Relaxed structures from a DFT study of Tl on Al's site at the I2 stacking fault on (0001) in AlN (P63mc)

They can include metastable forms and reference structures, such as a clean host or a free molecule. Learned potentials proposed many of the starting structures, and made any amorphous part.

A guest at one site (Al119N120Tl), relaxed in r2SCAN:
240
Lattice="9.3213 -5.3817 0 0 10.7633 0 -1.5536 -0.8969 24.9637" pbc="T T T"
Al 3.107 -0.037 0.042
Al 1.521 2.709 0.042
Al 4.692 2.709 0.042
N 4.66 -2.694 1.874
N 7.764 -2.689 1.874
N 0.002 0.002 1.875
N 3.106 -0.026 1.923
N 6.211 0.002 1.876
N 1.53 2.704 1.923
N 4.683 2.704 1.923
N 7.77 2.692 1.874
N -0.003 5.384 1.874
N 3.106 5.379 1.875
N 6.216 5.384 1.874
N 1.552 8.07 1.874
Al 6.213 -3.587 2.47
Al 1.545 -0.906 2.488
Al 4.667 -0.906 2.488
Al 7.766 -0.896 2.471
Al -0.012 1.792 2.488
Al 3.106 1.794 2.462
Al 6.225 1.792 2.489
Al 1.549 4.496 2.488
Al 4.664 4.496 2.488
Al 7.768 4.486 2.471
Al -0.001 7.176 2.47
Al 3.106 7.175 2.471
N 6.213 -3.587 4.366
N 1.547 -0.9 4.378
N 4.666 -0.9 4.378
N 7.768 -0.897 4.366
N -0.007 1.791 4.378
N 3.106 1.795 4.365
N 6.219 1.791 4.378
N 1.553 4.492 4.378
N 4.66 4.492 4.378
N 7.766 4.485 4.366
N -0.001 7.176 4.366
N 3.106 7.178 4.366
Al 4.66 -2.693 4.965
Al 7.764 -2.689 4.966
Al -0.004 -0.001 4.969
Al 3.106 0.001 4.958
Al 6.217 -0.001 4.969
Al 1.553 2.691 4.958
Al 4.659 2.691 4.958
Al 7.769 2.692 4.966
Al -0.003 5.384 4.966
Al 3.106 5.386 4.969
Al 6.215 5.384 4.965
Al 1.552 8.071 4.966
N 4.659 -2.692 6.858
N 7.765 -2.689 6.858
N -0.002 0 6.86
N 3.106 0 6.854
N 6.214 0 6.86
N 1.552 2.692 6.854
N 4.66 2.692 6.854
N 7.768 2.693 6.858
N -0.003 5.383 6.858
N 3.106 5.384 6.86
N 6.215 5.383 6.858
N 1.553 8.072 6.858
Al 1.553 -0.896 7.449
Al 4.659 -0.896 7.448
Al -0.001 1.795 7.449
Al 3.106 1.795 7.446
Al 6.213 1.796 7.448
Al 1.552 4.485 7.448
Al 4.66 4.485 7.448
Al 6.213 -3.587 7.452
Al 7.767 -0.896 7.453
Al 7.767 4.486 7.453
Al -0.001 7.176 7.452
Al 3.106 7.176 7.453
N 6.213 -3.587 9.344
N 1.553 -0.896 9.343
N 4.659 -0.896 9.342
N 7.767 -0.896 9.344
N -0.001 1.795 9.343
N 3.106 1.795 9.341
N 6.213 1.795 9.342
N 1.552 4.485 9.342
N 4.66 4.485 9.342
N 7.767 4.486 9.345
N -0.001 7.176 9.344
N 3.106 7.176 9.344
Al 4.659 -2.689 9.936
Al 7.767 -2.69 9.936
Al 0 0.001 9.937
Al 3.106 0.001 9.936
Al 6.213 0.001 9.935
Al 1.553 2.691 9.936
Al 4.659 2.691 9.935
Al 7.767 2.692 9.936
Al -0.001 5.382 9.936
Al 3.106 5.382 9.935
Al 6.213 5.383 9.936
Al 1.553 8.074 9.936
N 4.659 -2.69 11.841
N 7.767 -2.691 11.841
N 0 0.001 11.843
N 3.106 0.001 11.843
N 6.213 0.001 11.84
N 1.553 2.691 11.843
N 4.66 2.691 11.84
N 7.768 2.691 11.841
N -0.001 5.381 11.841
N 3.107 5.381 11.84
N 6.214 5.383 11.841
N 1.553 8.073 11.841
Al 7.767 -4.484 12.448
Al 3.106 -1.793 12.448
Al 6.213 -1.793 12.445
Al 1.553 0.897 12.449
Al 4.66 0.898 12.447
Al 7.767 0.897 12.445
Al -0.001 3.587 12.448
Al 3.107 3.588 12.447
Al 6.213 3.588 12.444
Al 1.553 6.279 12.444
Al 4.66 6.279 12.445
Al 0 8.97 12.448
N 6.214 -1.794 14.347
N 7.767 0.897 14.349
N 6.214 3.588 14.347
N 1.553 6.279 14.347
N 4.66 6.279 14.349
N 7.768 -4.484 14.353
N 3.106 -1.794 14.353
N 1.553 0.897 14.356
N 4.66 0.898 14.353
N -0.001 3.587 14.353
N 3.107 3.587 14.353
N 0.001 8.969 14.353
Al 6.212 -3.586 14.954
Al 1.553 -0.897 14.961
Al 4.662 -0.898 14.953
Al 7.765 -0.896 14.954
Al 0 1.794 14.961
Al 3.107 1.794 14.96
Al 6.216 1.795 14.954
Al 1.553 4.486 14.953
Al 4.663 4.485 14.954
Al 7.766 4.484 14.953
Al 0 7.173 14.954
Al 3.106 7.173 14.954
N 6.211 -3.585 16.845
N 4.664 -0.9 16.842
N 7.764 -0.896 16.846
N 6.218 1.796 16.845
N 1.553 4.489 16.842
N 4.665 4.486 16.845
N 7.764 4.482 16.842
N 0.001 7.171 16.845
N 3.106 7.171 16.846
N 1.553 -0.898 16.858
N -0.001 1.794 16.858
N 3.107 1.794 16.857
Al 7.759 -4.489 17.434
Al 3.115 -1.8 17.434
Al 6.215 -1.795 17.446
Al 4.669 0.892 17.434
Al 7.768 0.897 17.443
Al -0.001 3.597 17.434
Al 3.108 3.597 17.434
Al 6.213 3.587 17.446
Al 1.553 6.279 17.446
Al 4.66 6.278 17.443
Al -0.008 8.963 17.434
Al 1.553 0.897 17.453
N 7.749 -4.494 19.321
N 3.123 -1.806 19.321
N 6.216 -1.795 19.344
N 4.679 0.888 19.321
N 7.768 0.897 19.336
N -0.002 3.607 19.321
N 3.109 3.607 19.321
N 6.212 3.586 19.344
N 1.553 6.28 19.344
N 4.661 6.278 19.336
N -0.016 8.957 19.321
N 1.554 0.897 19.364
Al 6.207 -3.588 19.938
Al 1.553 -0.937 19.892
Al 4.66 -0.897 19.935
Al 7.764 -0.891 19.938
Al -0.034 1.813 19.892
Al 3.141 1.813 19.892
Al 6.221 1.793 19.938
Al 1.553 4.484 19.935
Al 4.664 4.49 19.938
Al 7.768 4.484 19.935
Al -0.004 7.169 19.938
Al 3.111 7.169 19.938
N 6.178 -3.577 21.839
N 1.553 -1.143 21.751
N 4.65 -0.891 21.841
N 7.74 -0.871 21.839
N 6.25 1.804 21.839
N -0.213 1.916 21.751
N 3.32 1.916 21.751
N 1.553 4.472 21.841
N 4.688 4.51 21.839
N 7.778 4.49 21.841
N -0.009 7.139 21.839
N 3.116 7.139 21.839
Al 7.713 -4.476 22.439
Al 3.126 -1.846 22.439
Al 6.206 -1.79 22.435
Al 4.715 0.906 22.439
Al 7.768 0.897 22.444
Al -0.035 3.63 22.439
Al 3.142 3.63 22.439
Al 6.222 3.592 22.435
Al 1.553 6.269 22.435
Al 4.661 6.278 22.444
Al -0.02 8.918 22.439
Tl 1.554 0.897 22.46
N 7.768 -4.479 24.342
N 3.102 -1.796 24.342
N 6.209 -1.791 24.339
N 4.66 0.902 24.342
N 7.767 0.897 24.344
N -0.005 3.585 24.342
N 3.111 3.585 24.342
N 6.219 3.591 24.339
N 1.553 6.273 24.339
N 4.66 6.279 24.344
N 0.005 8.967 24.342
N 1.553 0.897 24.634
Al 6.209 -3.584 24.941
Al -1.549 -0.894 24.94
Al 4.655 -0.894 24.94
Al 7.762 -0.895 24.941
Al 6.219 1.798 24.941
Al 1.553 4.479 24.94
Al 4.666 4.487 24.941
Al 0 7.17 24.941
Al 3.106 7.17 24.941

A guest at one site (Al119N120Tl), relaxed in r2SCAN:
240
Lattice="9.3213 -5.3817 0 0 10.7633 0 -1.5536 -0.8969 24.9637" pbc="T T T"
N 4.666 -2.693 1.867
N 7.773 -2.688 1.87
N 3.107 -0.005 1.87
N 6.214 0 1.872
N 1.549 2.693 1.87
N 4.656 2.688 1.867
N 7.763 2.694 1.87
N 0 5.387 1.867
N 3.107 5.382 1.872
N 6.215 5.376 1.87
N 1.558 8.076 1.87
N 0 0 2.162
Al 6.219 -3.59 2.467
Al 1.586 -0.915 2.534
Al 4.666 -0.9 2.469
Al 7.769 -0.891 2.469
Al 0 1.831 2.534
Al 3.102 1.791 2.467
Al 6.209 1.792 2.469
Al 1.553 4.491 2.469
Al 4.656 4.481 2.469
Al 7.736 4.466 2.534
Al 0 7.181 2.467
Al 3.113 7.173 2.469
N 6.217 -3.589 4.367
N 1.576 -0.91 4.414
N 4.664 -0.898 4.365
N 7.767 -0.894 4.365
N 0 1.82 4.414
N 3.105 1.793 4.367
N 6.212 1.792 4.365
N 1.554 4.488 4.365
N 4.658 4.484 4.365
N 7.745 4.472 4.414
N 0 7.178 4.367
N 3.11 7.174 4.365
Al 4.661 -2.691 4.962
Al 7.76 -2.682 4.98
Al 0 0 4.954
Al 3.119 0.002 4.98
Al 6.214 0 4.962
Al 1.561 2.7 4.98
Al 4.66 2.691 4.962
Al 7.764 2.68 4.98
Al 0 5.383 4.962
Al 3.107 5.382 4.962
Al 6.203 5.384 4.98
Al 1.558 8.062 4.98
N 4.66 -2.69 6.857
N 7.762 -2.687 6.869
N 0 0 6.856
N 3.113 0.004 6.869
N 6.214 0 6.857
N 1.56 2.695 6.869
N 4.662 2.692 6.857
N 7.768 2.684 6.869
N 0 5.38 6.857
N 3.107 5.382 6.857
N 6.208 5.385 6.869
N 1.554 8.066 6.869
Al 1.553 -0.897 7.449
Al 0 1.794 7.449
Al 7.768 4.485 7.449
Al 6.211 -3.586 7.46
Al 4.663 -0.898 7.457
Al 7.767 -0.894 7.457
Al 3.111 1.796 7.46
Al 6.212 1.792 7.457
Al 1.554 4.487 7.457
Al 4.658 4.484 7.457
Al 0 7.172 7.46
Al 3.109 7.174 7.457
N 1.554 -0.897 9.345
N 4.662 -0.898 9.349
N 7.768 -0.895 9.349
N 0 1.794 9.345
N 6.213 1.793 9.349
N 1.553 4.487 9.349
N 4.659 4.484 9.349
N 7.767 4.485 9.345
N 3.109 7.175 9.349
N 6.213 -3.587 9.351
N 3.108 1.795 9.351
N 0 7.174 9.351
Al 4.661 -2.691 9.944
Al 7.769 -2.691 9.94
Al 0 0 9.938
Al 3.107 0 9.94
Al 6.214 0 9.944
Al 1.553 2.691 9.94
Al 4.661 2.691 9.944
Al 7.767 2.691 9.94
Al 0 5.382 9.944
Al 3.107 5.382 9.944
Al 6.214 5.381 9.94
Al 1.554 8.073 9.94
N 4.661 -2.691 11.849
N 7.768 -2.691 11.846
N 0 0 11.845
N 3.107 0 11.846
N 6.215 0 11.848
N 1.554 2.691 11.846
N 4.661 2.691 11.849
N 7.768 2.691 11.847
N 0 5.382 11.849
N 3.107 5.382 11.848
N 6.214 5.381 11.847
N 1.554 8.073 11.846
Al 7.768 -4.485 12.451
Al 3.107 -1.793 12.452
Al 6.215 -1.794 12.452
Al 1.553 0.897 12.451
Al 4.661 0.897 12.452
Al 7.768 0.898 12.453
Al 0 3.587 12.452
Al 3.107 3.588 12.452
Al 6.215 3.588 12.453
Al 1.553 6.279 12.452
Al 4.661 6.278 12.453
Al 0 8.97 12.451
N 7.768 -4.485 14.357
N 3.107 -1.793 14.356
N 6.214 -1.795 14.356
N 1.553 0.897 14.357
N 4.661 0.897 14.356
N 7.768 0.898 14.358
N 0 3.587 14.356
N 3.107 3.588 14.356
N 6.215 3.588 14.358
N 1.553 6.279 14.356
N 4.661 6.278 14.358
N 0 8.97 14.357
Al 6.215 -3.588 14.962
Al 1.553 -0.897 14.962
Al 4.661 -0.897 14.96
Al 7.768 -0.897 14.959
Al 0 1.794 14.962
Al 3.107 1.794 14.959
Al 6.214 1.795 14.962
Al 1.554 4.485 14.96
Al 4.661 4.484 14.962
Al 7.768 4.485 14.964
Al 0 7.177 14.962
Al 3.107 7.176 14.959
N 7.768 -0.897 16.85
N 3.107 1.794 16.85
N 3.107 7.176 16.85
N 6.215 -3.588 16.855
N 1.553 -0.898 16.855
N 4.661 -0.897 16.851
N -0.001 1.794 16.855
N 6.214 1.795 16.856
N 1.554 4.485 16.851
N 4.661 4.484 16.856
N 7.768 4.485 16.858
N 0.001 7.177 16.855
Al 3.109 -1.795 17.444
Al 6.215 -1.792 17.445
Al 1.555 0.898 17.443
Al 4.659 0.896 17.444
Al 7.768 0.895 17.443
Al 0 3.59 17.444
Al 3.106 3.586 17.445
Al 1.556 6.278 17.444
Al 4.659 6.28 17.443
Al 7.768 -4.485 17.451
Al 6.215 3.588 17.451
Al 0 8.97 17.451
N 7.768 -4.484 19.348
N 3.111 -1.796 19.336
N 6.215 -1.789 19.336
N 1.558 0.899 19.333
N 4.657 0.895 19.336
N 7.768 0.892 19.333
N 0 3.592 19.336
N 3.104 3.585 19.336
N 6.214 3.588 19.348
N 1.558 6.277 19.336
N 4.657 6.281 19.333
N 0.001 8.969 19.348
Al 6.206 -3.582 19.925
Al 1.563 -0.892 19.925
Al 4.661 -0.897 19.934
Al 7.768 -0.898 19.937
Al 0.008 1.8 19.925
Al 3.108 1.794 19.937
Al 6.214 1.784 19.925
Al 1.554 4.485 19.934
Al 4.652 4.489 19.925
Al 7.768 4.485 19.944
Al 0.001 7.166 19.925
Al 3.106 7.176 19.937
N 6.198 -3.576 21.812
N 1.572 -0.888 21.812
N 4.661 -0.897 21.827
N 7.768 -0.899 21.835
N 0.017 1.806 21.812
N 3.109 1.795 21.835
N 6.212 1.774 21.812
N 1.554 4.485 21.827
N 4.642 4.493 21.812
N 0.002 7.156 21.812
N 3.105 7.177 21.835
N 7.768 4.485 21.855
Al 7.768 -4.445 22.383
Al 3.114 -1.794 22.43
Al 6.211 -1.788 22.43
Al 1.554 0.897 22.426
Al 4.657 0.891 22.43
Al 7.768 0.897 22.426
Al 0.004 3.594 22.43
Al 3.1 3.588 22.43
Al 6.18 3.568 22.383
Al 1.557 6.273 22.43
Al 4.661 6.279 22.426
Al 0.034 8.95 22.383
N 7.768 -4.239 24.242
N 6.002 3.465 24.242
N 0.213 8.847 24.242
N 3.143 -1.805 24.33
N 6.206 -1.757 24.33
N 1.543 0.891 24.333
N 4.633 0.871 24.33
N 7.768 0.909 24.333
N 0.009 3.625 24.33
N 3.071 3.577 24.33
N 1.581 6.253 24.33
N 4.671 6.273 24.333
Al 6.195 -3.536 24.93
Al 1.608 -0.906 24.93
Al 4.661 -0.897 24.935
Al 7.768 -0.888 24.927
Al 0.02 1.845 24.93
Al 3.1 1.79 24.927
Al 6.18 1.751 24.93
Al 1.554 4.485 24.935
Al 4.607 4.476 24.93
Al 0.035 7.133 24.93
Al 3.115 7.171 24.927
Tl -1.553 -0.897 24.952
